Relaxed structures from a DFT study of cyclo[C(C(C)(CH2))CCHC(CH3)(O)CHCH] adsorbed on Ru(10-11)

They can include metastable forms and reference structures, such as a clean host or a free molecule. Learned potentials proposed many of the starting structures, and made any amorphous part.

A slab (C10H8ORu96), relaxed in rev-vdW-DF2 with the first 48 atoms held:
115
Lattice="12.7002 0 0 -2.2867 12.4927 0 0 0 25" pbc="T T F"
Ru -0.196 1.928 6
Ru 6.154 1.928 6
Ru 1.54 4.01 6
Ru 7.89 4.01 6
Ru 3.275 6.092 6
Ru 9.625 6.092 6
Ru -1.339 8.174 6
Ru 5.011 8.174 6
Ru 0.396 10.256 6
Ru 6.746 10.256 6
Ru 2.132 12.338 6
Ru 8.482 12.338 6
Ru 2.401 1.528 6.343
Ru 8.751 1.528 6.343
Ru 4.136 3.61 6.343
Ru 10.486 3.61 6.343
Ru -0.478 5.692 6.343
Ru 5.872 5.692 6.343
Ru 1.257 7.774 6.343
Ru 7.607 7.774 6.343
Ru 2.993 9.856 6.343
Ru 9.343 9.856 6.343
Ru -1.622 11.938 6.343
Ru 4.728 11.938 6.343
Ru 4.419 1.61 8.058
Ru 10.769 1.61 8.058
Ru -0.196 3.692 8.058
Ru 6.154 3.692 8.058
Ru 1.54 5.774 8.058
Ru 7.89 5.774 8.058
Ru 3.275 7.856 8.058
Ru 9.625 7.856 8.058
Ru -1.339 9.939 8.058
Ru 5.011 9.939 8.058
Ru 0.396 12.021 8.058
Ru 6.746 12.021 8.058
Ru 0.665 1.21 8.401
Ru 7.015 1.21 8.401
Ru 2.401 3.292 8.401
Ru 8.751 3.292 8.401
Ru 4.136 5.374 8.401
Ru 10.486 5.374 8.401
Ru -0.478 7.456 8.401
Ru 5.872 7.456 8.401
Ru 1.257 9.539 8.401
Ru 7.607 9.539 8.401
Ru 2.993 11.621 8.401
Ru 9.343 11.621 8.401
Ru 9.038 1.287 10.123
Ru -0.176 5.44 10.123
Ru 6.131 5.469 10.145
Ru 7.862 7.553 10.14
Ru 3.266 9.637 10.145
Ru 9.606 9.643 10.12
Ru -1.355 11.708 10.148
Ru 2.667 1.297 10.159
Ru 10.773 3.349 10.157
Ru 4.406 3.385 10.157
Ru 1.549 7.572 10.151
Ru 5.001 11.717 10.15
Ru 8.727 5.074 10.447
Ru 5.27 0.907 10.483
Ru 11.623 0.894 10.476
Ru 0.641 2.981 10.481
Ru 7.007 2.987 10.489
Ru 2.392 5.077 10.496
Ru 4.123 7.153 10.493
Ru 10.476 7.153 10.451
Ru -0.505 9.237 10.487
Ru 5.854 9.23 10.483
Ru 1.236 11.31 10.496
Ru 7.603 11.31 10.476
Ru 7.318 0.964 12.136
Ru 10.763 5.139 12.097
Ru -0.124 7.221 12.071
Ru 6.173 7.203 12.149
Ru 7.902 9.296 12.136
Ru 9.661 11.348 12.133
Ru 3.309 11.388 12.134
Ru 0.972 0.924 12.155
Ru 9.018 3.042 12.164
Ru 2.674 3.053 12.151
Ru 4.461 5.113 12.156
Ru 1.555 9.339 12.177
Ru 3.543 0.61 12.431
Ru 9.875 0.572 12.41
Ru 5.255 2.652 12.428
Ru 4.156 8.928 12.419
Ru 5.869 11.006 12.425
Ru 11.641 2.64 12.541
Ru 0.694 4.747 12.503
Ru 7.022 4.715 12.512
Ru 8.723 6.811 12.498
Ru 2.468 6.861 12.451
Ru 10.46 8.85 12.53
Ru -0.472 10.976 12.561
C 9.024 4.848 13.342
C -0.2 6.046 13.931
O 0.522 9.717 13.959
C 10.275 4.778 14.128
C 11.052 6.036 14.134
C 0.529 7.277 14.117
C 10.368 7.341 14.326
C 10.89 3.472 14.443
H 1.623 7.173 14.377
C 11.125 8.57 14.522
C -0.061 8.572 14.692
H 10.169 2.741 14.836
H 9.396 7.294 14.846
H 11.793 3.538 15.067
H 10.626 9.332 15.135
C 0.345 8.777 16.15
H 1.441 8.808 16.236
H -0.062 9.727 16.526
H -0.04 7.953 16.769

A slab (C10H8ORu96), relaxed in rev-vdW-DF2 with the first 48 atoms held:
115
Lattice="12.7002 0 0 -2.2867 12.4927 0 0 0 25" pbc="T T F"
Ru -0.196 1.928 6
Ru 6.154 1.928 6
Ru 1.54 4.01 6
Ru 7.89 4.01 6
Ru 3.275 6.092 6
Ru 9.625 6.092 6
Ru -1.339 8.174 6
Ru 5.011 8.174 6
Ru 0.396 10.256 6
Ru 6.746 10.256 6
Ru 2.132 12.338 6
Ru 8.482 12.338 6
Ru 2.401 1.528 6.343
Ru 8.751 1.528 6.343
Ru 4.136 3.61 6.343
Ru 10.486 3.61 6.343
Ru -0.478 5.692 6.343
Ru 5.872 5.692 6.343
Ru 1.257 7.774 6.343
Ru 7.607 7.774 6.343
Ru 2.993 9.856 6.343
Ru 9.343 9.856 6.343
Ru -1.622 11.938 6.343
Ru 4.728 11.938 6.343
Ru 4.419 1.61 8.058
Ru 10.769 1.61 8.058
Ru -0.196 3.692 8.058
Ru 6.154 3.692 8.058
Ru 1.54 5.774 8.058
Ru 7.89 5.774 8.058
Ru 3.275 7.856 8.058
Ru 9.625 7.856 8.058
Ru -1.339 9.939 8.058
Ru 5.011 9.939 8.058
Ru 0.396 12.021 8.058
Ru 6.746 12.021 8.058
Ru 0.665 1.21 8.401
Ru 7.015 1.21 8.401
Ru 2.401 3.292 8.401
Ru 8.751 3.292 8.401
Ru 4.136 5.374 8.401
Ru 10.486 5.374 8.401
Ru -0.478 7.456 8.401
Ru 5.872 7.456 8.401
Ru 1.257 9.539 8.401
Ru 7.607 9.539 8.401
Ru 2.993 11.621 8.401
Ru 9.343 11.621 8.401
Ru 2.682 1.297 10.148
Ru 9.018 1.313 10.116
Ru 4.418 3.376 10.136
Ru 10.735 3.39 10.113
Ru -0.209 5.463 10.137
Ru 6.138 5.455 10.152
Ru 1.532 7.548 10.15
Ru 7.876 7.545 10.151
Ru 3.273 9.625 10.151
Ru 9.62 9.601 10.156
Ru -1.346 11.709 10.151
Ru 5.012 11.716 10.156
Ru 5.258 0.901 10.481
Ru 11.621 0.895 10.503
Ru 0.661 2.969 10.468
Ru 7.008 2.963 10.48
Ru 2.385 5.052 10.491
Ru 8.73 5.065 10.474
Ru 4.127 7.14 10.481
Ru 10.48 7.147 10.478
Ru -0.515 9.246 10.499
Ru 5.864 9.222 10.483
Ru 1.25 11.317 10.456
Ru 7.612 11.314 10.499
Ru 7.365 0.944 12.149
Ru 9.025 3.023 12.135
Ru 4.435 5.113 12.144
Ru 10.775 5.158 12.123
Ru -0.158 7.196 12.133
Ru 6.157 7.194 12.142
Ru 1.558 9.294 12.138
Ru 7.895 9.252 12.141
Ru 3.299 11.371 12.138
Ru 0.942 0.954 12.224
Ru 2.683 3.039 12.228
Ru 9.612 11.332 12.15
Ru 3.603 0.564 12.419
Ru 5.263 2.655 12.416
Ru 7.001 4.732 12.422
Ru 2.404 6.849 12.424
Ru 8.72 6.786 12.42
Ru 4.133 8.919 12.428
Ru 5.847 10.975 12.425
Ru 11.587 2.721 12.488
Ru 0.72 4.792 12.469
Ru 10.525 8.832 12.52
Ru -0.441 10.948 12.503
Ru 9.941 0.565 12.574
C 0.905 2.899 13.344
C 9.187 12.484 13.933
C 0.013 0.766 14.216
C -0.019 2.255 14.284
C 9.2 11.096 14.29
O 10.405 9.058 14.435
C 1.236 0.063 14.487
H 8.245 10.59 14.49
C -1.009 11.113 14.574
C 11.529 2.96 14.724
H 2.086 0.648 14.856
C 10.388 10.398 14.942
H 11.615 4.022 14.959
H -0.135 10.704 15.101
H 10.74 2.409 15.238
C 10.22 10.306 16.461
H 9.273 9.802 16.704
H -1.653 9.726 16.896
H 10.214 11.312 16.907

A slab (C10H8ORu96), relaxed in rev-vdW-DF2 with the first 48 atoms held:
115
Lattice="12.7002 0 0 -2.2867 12.4927 0 0 0 25" pbc="T T F"
Ru -0.196 1.928 6
Ru 6.154 1.928 6
Ru 1.54 4.01 6
Ru 7.89 4.01 6
Ru 3.275 6.092 6
Ru 9.625 6.092 6
Ru -1.339 8.174 6
Ru 5.011 8.174 6
Ru 0.396 10.256 6
Ru 6.746 10.256 6
Ru 2.132 12.338 6
Ru 8.482 12.338 6
Ru 2.401 1.528 6.343
Ru 8.751 1.528 6.343
Ru 4.136 3.61 6.343
Ru 10.486 3.61 6.343
Ru -0.478 5.692 6.343
Ru 5.872 5.692 6.343
Ru 1.257 7.774 6.343
Ru 7.607 7.774 6.343
Ru 2.993 9.856 6.343
Ru 9.343 9.856 6.343
Ru -1.622 11.938 6.343
Ru 4.728 11.938 6.343
Ru 4.419 1.61 8.058
Ru 10.769 1.61 8.058
Ru -0.196 3.692 8.058
Ru 6.154 3.692 8.058
Ru 1.54 5.774 8.058
Ru 7.89 5.774 8.058
Ru 3.275 7.856 8.058
Ru 9.625 7.856 8.058
Ru -1.339 9.939 8.058
Ru 5.011 9.939 8.058
Ru 0.396 12.021 8.058
Ru 6.746 12.021 8.058
Ru 0.665 1.21 8.401
Ru 7.015 1.21 8.401
Ru 2.401 3.292 8.401
Ru 8.751 3.292 8.401
Ru 4.136 5.374 8.401
Ru 10.486 5.374 8.401
Ru -0.478 7.456 8.401
Ru 5.872 7.456 8.401
Ru 1.257 9.539 8.401
Ru 7.607 9.539 8.401
Ru 2.993 11.621 8.401
Ru 9.343 11.621 8.401
Ru 9.028 1.276 10.114
Ru 1.516 7.559 10.146
Ru 7.875 7.563 10.112
Ru 9.623 9.634 10.129
Ru 2.676 1.297 10.151
Ru 4.419 3.387 10.16
Ru 10.757 3.372 10.163
Ru 6.147 5.439 10.159
Ru -0.215 5.453 10.17
Ru 3.273 9.626 10.154
Ru -1.341 11.718 10.153
Ru 5.003 11.706 10.169
Ru 5.276 0.907 10.479
Ru 11.616 0.907 10.476
Ru 0.647 2.98 10.475
Ru 7.018 2.962 10.464
Ru 2.375 5.063 10.47
Ru 8.761 5.079 10.484
Ru 4.125 7.143 10.474
Ru 10.482 7.137 10.481
Ru -0.497 9.23 10.486
Ru 5.887 9.22 10.492
Ru 1.248 11.303 10.47
Ru 7.598 11.281 10.509
Ru 0.981 0.959 12.141
Ru 7.316 0.956 12.132
Ru 2.71 3.025 12.136
Ru 4.379 5.123 12.138
Ru -0.16 7.208 12.141
Ru 6.106 7.211 12.108
Ru 1.571 9.286 12.138
Ru 3.264 11.39 12.127
Ru 9.654 11.403 12.139
Ru 9.035 3.015 12.209
Ru 7.91 9.339 12.205
Ru 10.826 5.156 12.273
Ru 3.544 0.584 12.43
Ru 9.879 0.587 12.415
Ru 11.662 2.616 12.443
Ru 5.277 2.676 12.434
Ru 0.717 4.735 12.438
Ru 2.381 6.832 12.41
Ru 8.785 6.877 12.403
Ru 10.526 8.95 12.403
Ru -0.469 11.003 12.426
Ru 4.093 8.874 12.498
Ru 5.892 11.021 12.523
Ru 6.976 4.727 12.607
C 8.831 4.56 13.406
C 7.04 6.314 14.016
O 5.329 9.616 13.998
C 9.398 5.597 14.227
C 5.977 7.27 14.24
C 8.411 6.678 14.446
C 7.7 9.098 14.374
C 10.829 5.536 14.465
C 8.729 8.078 14.513
H 5.011 6.883 14.583
C 6.266 8.701 14.703
H 9.73 8.385 14.849
H 7.979 10.068 14.805
H 11.188 4.612 14.927
H 11.31 6.435 14.865
C 5.957 8.885 16.188
H 4.909 8.621 16.393
H 6.122 9.931 16.486
H 6.611 8.234 16.789

A slab (C10H8ORu96), relaxed in rev-vdW-DF2 with the first 48 atoms held:
115
Lattice="12.7002 0 0 -2.2867 12.4927 0 0 0 25" pbc="T T F"
Ru -0.196 1.928 6
Ru 6.154 1.928 6
Ru 1.54 4.01 6
Ru 7.89 4.01 6
Ru 3.275 6.092 6
Ru 9.625 6.092 6
Ru -1.339 8.174 6
Ru 5.011 8.174 6
Ru 0.396 10.256 6
Ru 6.746 10.256 6
Ru 2.132 12.338 6
Ru 8.482 12.338 6
Ru 2.401 1.528 6.343
Ru 8.751 1.528 6.343
Ru 4.136 3.61 6.343
Ru 10.486 3.61 6.343
Ru -0.478 5.692 6.343
Ru 5.872 5.692 6.343
Ru 1.257 7.774 6.343
Ru 7.607 7.774 6.343
Ru 2.993 9.856 6.343
Ru 9.343 9.856 6.343
Ru -1.622 11.938 6.343
Ru 4.728 11.938 6.343
Ru 4.419 1.61 8.058
Ru 10.769 1.61 8.058
Ru -0.196 3.692 8.058
Ru 6.154 3.692 8.058
Ru 1.54 5.774 8.058
Ru 7.89 5.774 8.058
Ru 3.275 7.856 8.058
Ru 9.625 7.856 8.058
Ru -1.339 9.939 8.058
Ru 5.011 9.939 8.058
Ru 0.396 12.021 8.058
Ru 6.746 12.021 8.058
Ru 0.665 1.21 8.401
Ru 7.015 1.21 8.401
Ru 2.401 3.292 8.401
Ru 8.751 3.292 8.401
Ru 4.136 5.374 8.401
Ru 10.486 5.374 8.401
Ru -0.478 7.456 8.401
Ru 5.872 7.456 8.401
Ru 1.257 9.539 8.401
Ru 7.607 9.539 8.401
Ru 2.993 11.621 8.401
Ru 9.343 11.621 8.401
Ru 2.657 1.308 10.135
Ru 4.414 3.389 10.14
Ru -0.213 5.464 10.144
Ru 6.157 5.468 10.144
Ru 1.547 7.511 10.143
Ru -1.357 11.704 10.137
Ru 9.027 1.309 10.152
Ru 10.771 3.372 10.15
Ru 7.878 7.541 10.155
Ru 3.284 9.619 10.203
Ru 9.623 9.636 10.152
Ru 4.988 11.704 10.166
Ru -0.479 9.193 10.433
Ru 5.288 0.885 10.479
Ru 11.631 0.886 10.474
Ru 0.673 2.965 10.492
Ru 7.013 2.978 10.49
Ru 2.397 5.061 10.473
Ru 8.75 5.055 10.476
Ru 4.12 7.142 10.46
Ru 10.472 7.141 10.481
Ru 5.855 9.232 10.484
Ru 1.267 11.312 10.472
Ru 7.577 11.304 10.485
Ru 7.343 0.969 12.143
Ru 9.054 3.049 12.149
Ru 2.704 3.143 12.148
Ru 4.455 5.132 12.121
Ru 10.781 5.116 12.142
Ru -0.197 7.189 12.122
Ru 6.183 7.202 12.134
Ru 1.507 9.256 12.127
Ru 7.907 9.275 12.139
Ru 0.964 0.954 12.231
Ru 9.604 11.348 12.152
Ru 3.291 11.404 12.228
Ru 9.903 0.595 12.419
Ru 5.317 2.708 12.407
Ru 11.627 2.656 12.422
Ru 0.643 4.753 12.414
Ru 7.021 4.759 12.422
Ru 8.751 6.829 12.429
Ru 10.466 8.897 12.421
Ru 5.919 11.008 12.421
Ru 3.609 0.716 12.45
Ru 2.389 6.761 12.474
Ru 4.214 8.909 12.593
Ru -0.548 10.908 12.607
C 1.983 0.042 13.71
C 0.96 10.324 13.889
O 3.37 7.641 14.074
C 1.361 9.004 14.269
C 1.795 11.479 14.254
C 3.257 0.193 14.43
C 3.705 9.889 14.504
C 3.198 11.271 14.45
C 3.81 1.512 14.556
H 0.594 8.275 14.559
H 3.119 2.319 14.81
C 2.748 8.746 14.84
H 3.8 12.063 14.907
H 4.824 1.627 14.955
H 4.655 9.797 15.05
C 2.715 8.347 16.306
H 2.068 7.467 16.445
H 3.727 8.102 16.659
H 2.316 9.176 16.912
